Fe6AlSi (P4/mmm)

The starting structure is a guess, made by putting other elements into another crystal's structure, and relaxing or resizing it with learned potentials.

How was it computed?
Our DFT code relaxed the cell in r2SCAN, with our DFT code's soft PAW datasets, plane waves to 500 eV, Gaussian smearing of 0.1 eV. A copy was also relaxed with the hybrid HSE06 (our DFT code) and PBEsol (our DFT code).

Computing times, on virtual CPUs of a shared AMD EPYC server
Method | k-points | One run
r2SCAN (our DFT code) | 10×10×5 | 79 s on 1 CPU
PBEsol (our DFT code) | 10×10×5 | 65 s on 1 CPU
LAK (VASP) | 10×10×5 | not given
r2SCAN-L (VASP) | 10×10×5 | not given
HSE06 (our DFT code) | 8×8×4 | 1.8 min on 8 CPUs
One run is the wall time to compute the 8-atom cell from scratch, at fixed geometry with those k-points, plus any analysis of its bands, orbitals and charges, which differs between methods.

r2SCAN tends to overstate a metal's moments. HSE06 tends to make a metal's bands too wide and its moments too large, so a GGA is often nearer to measurement. Bulk Fe6AlSi was computed with parallel spins. At its relaxed geometry under PBEsol, the lower of two antiparallel starts ends about 60 meV per magnetic atom higher, and no other order was tried.

Where are the atoms?
{"space_group": "P4/mmm (No. 123)", "abc_angstrom": [3.613, 3.613, 7.232], "angles": [90, 90, 90], "sites": [["Al", "1c", 0.5, 0.5, 0], ["Si", "1d", 0.5, 0.5, 0.5], ["Fe", "1a", 0, 0, 0], ["Fe", "1b", 0, 0, 0.5], ["Fe", "4i", 0, 0.5, 0.2554]]}

What does the calculation predict?
Property | Method and value
Formation energy (eV/atom) | r2SCAN gives −0.194, HSE06 gives −0.182, PBEsol gives −0.243
Spin moment per atom (μB) | r2SCAN gives 1.81, HSE06 gives 2.14, PBEsol gives 1.64
Volume per atom (Å³) | r2SCAN gives 11.80, HSE06 gives 12.59, PBEsol gives 11.34
Bulk modulus (GPa) | r2SCAN gives 163, PBEsol gives 198

It has no band gap in r2SCAN, and the states at the Fermi level are mainly Fe d. It has none in HSE06 either. LDA in the program VASP has no result, as it relaxes the parent to another structure.

What is known of its stability?
At 0 K, PBEsol finds no imaginary vibration at the zone centre, though HSE06 finds it unstable against strain.